Relaxed crystal structures

Mg14CdZnO16 (P4/mmm), relaxed in HSE06:
{"group": "P4/mmm", "cell": {"a": 8.499, "c": 4.257}, "sites": [["Mg", "2e", 0, 0.5, 0.5], ["Mg", "4k", 0.2526, 0.2526, 0.5], ["Mg", "4l", 0.2554, 0, 0], ["Mg", "4n", 0.2506, 0.5, 0], ["Cd", "1b", 0, 0, 0.5], ["Zn", "1d", 0.5, 0.5, 0.5], ["O", "1a", 0, 0, 0], ["O", "1c", 0.5, 0.5, 0], ["O", "2f", 0, 0.5, 0], ["O", "4j", 0.2499, 0.2499, 0], ["O", "4m", 0.2647, 0, 0.5], ["O", "4o", 0.2496, 0.5, 0.5]]}

Mg14HgCdO16 (P4/mmm), relaxed in HSE06:
{"group": "P4/mmm", "cell": {"a": 8.614, "c": 4.302}, "sites": [["Mg", "2e", 0, 0.5, 0.5], ["Mg", "4k", 0.2496, 0.2496, 0.5], ["Mg", "4l", 0.2548, 0, 0], ["Mg", "4n", 0.2428, 0.5, 0], ["Cd", "1b", 0, 0, 0.5], ["Hg", "1d", 0.5, 0.5, 0.5], ["O", "1a", 0, 0, 0], ["O", "1c", 0.5, 0.5, 0], ["O", "2f", 0, 0.5, 0], ["O", "4j", 0.2504, 0.2504, 0], ["O", "4m", 0.262, 0, 0.5], ["O", "4o", 0.2316, 0.5, 0.5]]}

Ca14CdZnO16 (P4/mmm), relaxed in HSE06:
{"group": "P4/mmm", "cell": {"a": 9.512, "c": 4.772}, "sites": [["Ca", "2e", 0, 0.5, 0.5], ["Ca", "4k", 0.252, 0.252, 0.5], ["Ca", "4l", 0.2488, 0, 0], ["Ca", "4n", 0.2555, 0.5, 0], ["Cd", "1b", 0, 0, 0.5], ["Zn", "1d", 0.5, 0.5, 0.5], ["O", "1a", 0, 0, 0], ["O", "1c", 0.5, 0.5, 0], ["O", "2f", 0, 0.5, 0], ["O", "4j", 0.2499, 0.2499, 0], ["O", "4m", 0.253, 0, 0.5], ["O", "4o", 0.2606, 0.5, 0.5]]}

Ca14CdZnO16 (P4mm), relaxed in HSE06:
{"group": "P4mm", "cell": {"a": 9.508, "c": 4.787}, "sites": [["Ca", "2c", 0.5, 0, 0.5], ["Ca", "4d", 0.252, 0.252, 0.4999], ["Ca", "4e", 0.2487, 0, -0.0001], ["Ca", "4f", 0.2548, 0.5, 0.0011], ["Cd", "1a", 0, 0, 0.4998], ["Zn", "1b", 0.5, 0.5, 0.5393], ["O", "1a", 0, 0, 0.9998], ["O", "1b", 0.5, 0.5, 0.9638], ["O", "2c", 0.5, 0, -0.0005], ["O", "4d", 0.25, 0.25, 0], ["O", "4e", 0.2528, 0, 0.4999], ["O", "4f", 0.2595, 0.5, 0.4982]]}

Mg14HgZnO16 (P4/mmm), relaxed in HSE06:
{"group": "P4/mmm", "cell": {"a": 8.547, "c": 4.26}, "sites": [["Mg", "2e", 0, 0.5, 0.5], ["Mg", "4k", 0.2531, 0.2531, 0.5], ["Mg", "4l", 0.2578, 0, 0], ["Mg", "4n", 0.2509, 0.5, 0], ["Hg", "1b", 0, 0, 0.5], ["Zn", "1d", 0.5, 0.5, 0.5], ["O", "1a", 0, 0, 0], ["O", "1c", 0.5, 0.5, 0], ["O", "2f", 0, 0.5, 0], ["O", "4j", 0.2495, 0.2495, 0], ["O", "4m", 0.2702, 0, 0.5], ["O", "4o", 0.2506, 0.5, 0.5]]}

Ca14HgZnO16 (P4/mmm), relaxed in HSE06:
{"group": "P4/mmm", "cell": {"a": 9.536, "c": 4.778}, "sites": [["Ca", "2e", 0, 0.5, 0.5], ["Ca", "4k", 0.2523, 0.2523, 0.5], ["Ca", "4l", 0.2497, 0, 0], ["Ca", "4n", 0.2557, 0.5, 0], ["Hg", "1b", 0, 0, 0.5], ["Zn", "1d", 0.5, 0.5, 0.5], ["O", "1a", 0, 0, 0], ["O", "1c", 0.5, 0.5, 0], ["O", "2f", 0, 0.5, 0], ["O", "4j", 0.2496, 0.2496, 0], ["O", "4m", 0.2583, 0, 0.5], ["O", "4o", 0.2614, 0.5, 0.5]]}

Ca14HgCdO16 (P4/mmm), relaxed in HSE06:
{"group": "P4/mmm", "cell": {"a": 9.587, "c": 4.793}, "sites": [["Ca", "2e", 0, 0.5, 0.5], ["Ca", "4k", 0.2497, 0.2497, 0.5], ["Ca", "4l", 0.2484, 0, 0], ["Ca", "4n", 0.2507, 0.5, 0], ["Cd", "1b", 0, 0, 0.5], ["Hg", "1d", 0.5, 0.5, 0.5], ["O", "1a", 0, 0, 0], ["O", "1c", 0.5, 0.5, 0], ["O", "2f", 0, 0.5, 0], ["O", "4j", 0.2503, 0.2503, 0], ["O", "4m", 0.2505, 0, 0.5], ["O", "4o", 0.2435, 0.5, 0.5]]}
